Relaxed structures: R-3m PtCoO2(11-20) on Fm-3m PbTe(100)

3 cells of PtCoO2(11-20) on 4 of PbTe(100), with [2-201] along [001]; the film is strained by +1.6% and −4.0% in the plane and +0.9% along its normal. The learned potential PET-MAD placed the film on the substrate, for up to three pairs of terminations. DFT then relaxed up to 6 Å on each side of the interface, with the rest of the substrate held and the rest of the film rigid, and the same atoms of each slab alone.

The interface (27 Co, 54 O, 28 Pb, 27 Pt and 28 Te atoms), relaxed in r2SCAN+rVV10:
164
Lattice="4.6017 4.6017 0 -9.2034 9.2034 0 0 0 48" pbc="T T F"
Te 2.296 2.303 7.412
Te -2.306 6.905 7.412
Te 2.296 6.905 7.412
Te -2.306 11.506 7.412
Pb -0.006 0.011 7.562
Pb -4.607 4.613 7.562
Pb -0.006 4.613 7.562
Pb -4.607 9.214 7.562
Pb -2.298 2.302 10.534
Pb -6.9 6.903 10.534
Pb -2.298 6.903 10.534
Pb -6.9 11.505 10.534
Te 0 4.597 10.633
Te -4.602 9.199 10.633
Te 0 9.199 10.633
Te -4.602 13.801 10.633
Pb 0 0 13.927
Te -2.301 2.301 13.927
Te 2.301 2.301 13.927
Pb -4.602 4.602 13.927
Pb 0 4.602 13.927
Te -6.902 6.903 13.927
Te -2.301 6.902 13.927
Pb -4.602 9.203 13.927
Te 0 0 17.181
Pb -2.301 2.301 17.181
Pb 2.301 2.301 17.181
Te -4.602 4.602 17.181
Te 0 4.602 17.181
Pb -6.902 6.903 17.181
Pb -2.301 6.902 17.181
Te -4.602 9.203 17.181
Pb 0 0 20.434
Te -2.301 2.301 20.434
Te 2.301 2.301 20.434
Pb -4.602 4.602 20.434
Pb 0 4.602 20.434
Te -6.902 6.903 20.434
Te -2.301 6.902 20.434
Pb -4.602 9.203 20.434
Pb -2.31 2.311 23.536
Pb -2.318 11.512 23.548
Te 0.024 0.062 23.638
Te -0.025 4.618 23.649
Te -4.629 9.213 23.601
Te -0.063 9.151 23.638
Pb 2.332 2.444 23.722
Pb -2.395 6.809 23.701
Pb -4.71 9.215 26.849
Te -2.396 11.507 26.764
Te 2.386 2.533 27.001
Te -2.585 6.783 26.978
Pb -9.06 9.189 27.011
Pb -0.305 9.27 26.987
Pb -0.101 4.653 27.232
Te 2.21 6.933 28.026
O 0.412 3.559 29.343
Co 2.229 3.953 29.284
O 4.058 4.315 29.337
O -4.253 5.068 29.331
Co -2.426 5.442 29.285
O -0.61 5.824 29.34
Co -2.401 11.599 29.346
O -5.196 7.406 29.38
O -4.206 11.188 29.381
Pt -0.061 1.634 29.463
Pt -0.13 7.746 29.463
Pt -4.702 9.298 29.558
O 2.675 2.768 30.722
Co -0.101 4.693 30.73
Co -4.709 6.243 30.713
O -2.877 6.619 30.724
Pt -2.38 8.524 30.747
Co -4.695 12.344 30.717
O -1.938 4.312 30.771
O 1.736 5.073 30.774
O -7.483 8.144 30.765
Pt -7.023 10.065 30.751
O -1.921 10.445 30.759
Pt 2.2 6.994 30.854
Pt -0.085 1.617 32.239
O 0.378 3.538 32.187
Co 2.204 3.916 32.168
O 4.029 4.307 32.187
O -4.231 5.078 32.185
Co -2.406 5.469 32.167
O -0.579 5.847 32.187
O -5.174 7.379 32.192
Pt -0.117 7.769 32.239
Pt -4.702 9.294 32.249
O -4.23 11.209 32.194
Co -2.401 11.595 32.183
O 2.675 2.772 33.601
O -1.93 4.312 33.593
Co -0.101 4.693 33.595
O 1.729 5.074 33.594
Co -4.701 6.226 33.596
O -2.876 6.613 33.6
Pt 2.2 6.994 33.588
O -7.477 8.146 33.602
Pt -2.401 8.527 33.604
Pt -7.003 10.061 33.605
O -1.926 10.443 33.602
Co -4.703 12.363 33.597
Pt -0.102 1.626 35.023
O 0.373 3.536 35.022
Co 2.201 3.926 35.022
O 4.028 4.316 35.022
O -4.229 5.07 35.022
Co -2.401 5.46 35.022
O -0.574 5.849 35.022
O -5.175 7.383 35.022
Pt -0.102 7.761 35.023
Pt -4.704 9.295 35.023
O -4.229 11.206 35.022
Co -2.401 11.595 35.022
O 2.674 2.777 36.43
O -1.928 4.311 36.43
Co -0.1 4.693 36.434
O 1.728 5.075 36.429
Co -4.702 6.227 36.434
O -2.873 6.609 36.429
Pt 2.199 6.994 36.406
O -7.475 8.143 36.429
Pt -2.403 8.528 36.406
Pt -7.005 10.062 36.406
O -1.928 10.446 36.43
Co -4.702 12.362 36.434
Pt -0.102 1.626 37.782
O 0.374 3.545 37.836
Co 2.202 3.927 37.842
O 4.031 4.309 37.836
O -4.228 5.079 37.836
Co -2.4 5.461 37.842
O -0.571 5.843 37.836
O -5.173 7.377 37.836
Pt -0.102 7.762 37.782
Pt -4.703 9.296 37.782
O -4.228 11.214 37.836
Co -2.4 11.596 37.842
O 2.694 2.757 39.262
O -1.908 4.291 39.262
Co -0.099 4.694 39.311
O 1.711 5.098 39.26
Co -4.701 6.227 39.311
O -2.891 6.632 39.26
Pt 2.201 6.996 39.267
O -7.492 8.166 39.26
Pt -2.401 8.53 39.267
Pt -7.002 10.064 39.267
O -1.908 10.427 39.262
Co -4.701 12.363 39.311
Pt -0.096 1.625 40.474
Pt -0.096 7.76 40.474
Pt -4.698 9.294 40.474
O 0.418 3.495 40.645
Co 2.203 3.93 40.61
O 3.986 4.356 40.644
O -4.184 5.029 40.645
Co -2.399 5.464 40.61
O -0.616 5.89 40.644
O -5.218 7.424 40.644
O -4.184 11.164 40.645
Co -2.399 11.599 40.61

The strained slab of R-3m PtCoO2(11-20) alone (27 Co, 54 O and 27 Pt atoms), relaxed in r2SCAN+rVV10:
108
Lattice="4.6017 4.6017 0 -9.2034 9.2034 0 0 0 25.6" pbc="T T F"
O 0.38 3.534 7.135
O 3.948 4.376 7.135
O -4.222 5.068 7.135
O -0.654 5.91 7.134
O -5.256 7.443 7.135
O -4.222 11.203 7.135
Co 2.164 3.955 7.189
Co -2.438 5.489 7.189
Co -2.438 11.625 7.189
Pt -0.137 1.654 7.32
Pt -0.137 7.79 7.32
Pt -4.739 9.323 7.32
O 2.651 2.793 8.536
O -1.951 4.327 8.536
Co -0.137 4.722 8.481
O 1.676 5.117 8.537
Co -4.739 6.255 8.481
O -2.926 6.651 8.537
Pt 2.164 7.023 8.522
O -7.527 8.185 8.537
Pt -2.438 8.557 8.522
Pt -7.04 10.091 8.522
O -1.951 10.462 8.536
Co -4.739 12.391 8.481
Pt -0.137 1.654 10.025
O 0.338 3.57 9.971
Co 2.163 3.955 9.963
O 3.989 4.34 9.971
O -4.264 5.104 9.971
Co -2.438 5.489 9.963
O -0.613 5.873 9.971
O -5.215 7.407 9.971
Pt -0.137 7.789 10.025
Pt -4.739 9.323 10.025
O -4.264 11.239 9.971
Co -2.438 11.624 9.963
O 2.637 2.803 11.381
O -1.965 4.337 11.381
Co -0.137 4.722 11.377
O 1.69 5.107 11.381
Co -4.739 6.256 11.377
O -2.912 6.641 11.381
Pt 2.163 7.023 11.384
O -7.514 8.175 11.381
Pt -2.439 8.556 11.384
Pt -7.04 10.09 11.384
O -1.965 10.472 11.381
Co -4.739 12.391 11.377
Pt -0.139 1.655 12.804
O 0.336 3.566 12.803
Co 2.164 3.955 12.803
O 3.991 4.345 12.803
O -4.266 5.099 12.803
Co -2.438 5.489 12.803
O -0.611 5.878 12.803
O -5.212 7.412 12.803
Pt -0.139 7.79 12.804
Pt -4.741 9.324 12.804
O -4.265 11.235 12.803
Co -2.438 11.624 12.803
O 2.637 2.806 14.211
O -1.965 4.34 14.211
Co -0.137 4.722 14.215
O 1.691 5.104 14.21
Co -4.739 6.256 14.215
O -2.91 6.638 14.21
Pt 2.162 7.023 14.187
O -7.512 8.172 14.21
Pt -2.44 8.557 14.187
Pt -7.042 10.091 14.187
O -1.965 10.475 14.211
Co -4.739 12.391 14.215
Pt -0.138 1.655 15.563
O 0.337 3.574 15.618
Co 2.165 3.956 15.624
O 3.994 4.338 15.618
O -4.264 5.107 15.618
Co -2.437 5.49 15.624
O -0.608 5.872 15.618
O -5.21 7.406 15.618
Pt -0.138 7.791 15.563
Pt -4.74 9.325 15.563
O -4.264 11.243 15.618
Co -2.437 11.625 15.624
O 2.657 2.786 17.043
O -1.945 4.32 17.043
O 1.674 5.127 17.041
O -2.928 6.661 17.041
Pt 2.164 7.025 17.049
O -7.529 8.195 17.041
Pt -2.437 8.559 17.049
Pt -7.039 10.093 17.049
O -1.945 10.456 17.043
Co -0.136 4.722 17.092
Co -4.738 6.256 17.092
Co -4.738 12.392 17.092
Pt -0.133 1.654 18.255
Pt -0.133 7.789 18.255
Pt -4.735 9.323 18.255
O 0.381 3.524 18.426
Co 2.166 3.959 18.391
O 3.949 4.385 18.426
O -4.221 5.058 18.426
Co -2.436 5.493 18.391
O -0.653 5.919 18.426
O -5.254 7.453 18.426
O -4.221 11.193 18.426
Co -2.436 11.628 18.391
